Relaxed crystal structures

CaSn4 (I4/m), relaxed in r2SCAN:
{"group": "I4/m", "cell": {"a": 8.113, "c": 4.196}, "sites": [["Ca", "2a", 0, 0, 0], ["Sn", "8h", 0.1711, 0.3818, 0]]}

NaSn4 (I4/m), relaxed in r2SCAN:
{"group": "I4/m", "cell": {"a": 8.329, "c": 4.078}, "sites": [["Na", "2a", 0, 0, 0], ["Sn", "8h", 0.1569, 0.3745, 0]]}

PdSn4 (Im-3m), relaxed in r2SCAN:
{"group": "Im-3m", "cell": {"a": 6.41}, "sites": [["Pd", "2a", 0, 0, 0], ["Sn", "8c", 0.25, 0.25, 0.25]]}

CaSn4 (Cmmm), relaxed in r2SCAN:
{"group": "Cmmm", "cell": {"a": 4.677, "b": 24.685, "c": 4.674}, "sites": [["Ca", "4i", 0, 0.0952, 0], ["Sn", "4j", 0, 0.3997, 0.5], ["Sn", "4i", 0, 0.3042, 0], ["Sn", "4j", 0, 0.2007, 0.5], ["Sn", "2b", 0.5, 0, 0], ["Sn", "2d", 0, 0, 0.5]]}

BaSn4 (P6/mmm), relaxed in r2SCAN:
{"group": "P6/mmm", "cell": {"a": 5.357, "c": 19.05}, "sites": [["Ba", "1b", 0, 0, 0.5], ["Ba", "2e", 0, 0, 0.1207], ["Sn", "2c", "1/3", "2/3", 0], ["Sn", "4h", "1/3", "2/3", 0.2304], ["Sn", "2e", 0, 0, 0.3094], ["Sn", "4h", "1/3", "2/3", 0.3855]]}

InSn4 (Cmmm), relaxed in r2SCAN:
{"group": "Cmmm", "cell": {"a": 16.185, "b": 5.575, "c": 3.026}, "sites": [["In", "2a", 0, 0, 0], ["Sn", "4g", 0.1991, 0, 0], ["Sn", "4g", 0.3991, 0, 0]]}

InSn4 (Cmmm), relaxed in PBEsol:
{"group": "Cmmm", "cell": {"a": 16.025, "b": 5.521, "c": 3.009}, "sites": [["In", "2a", 0, 0, 0], ["Sn", "4g", 0.1993, 0, 0], ["Sn", "4g", 0.3998, 0, 0]]}

AcSn4 (Cmmm), relaxed in r2SCAN:
{"group": "Cmmm", "cell": {"a": 4.95, "b": 23.1, "c": 5.149}, "sites": [["Ac", "4i", 0, 0.102, 0], ["Sn", "4j", 0, 0.4008, 0.5], ["Sn", "4i", 0, 0.2874, 0], ["Sn", "4j", 0, 0.2072, 0.5], ["Sn", "2b", 0.5, 0, 0], ["Sn", "2d", 0, 0, 0.5]]}
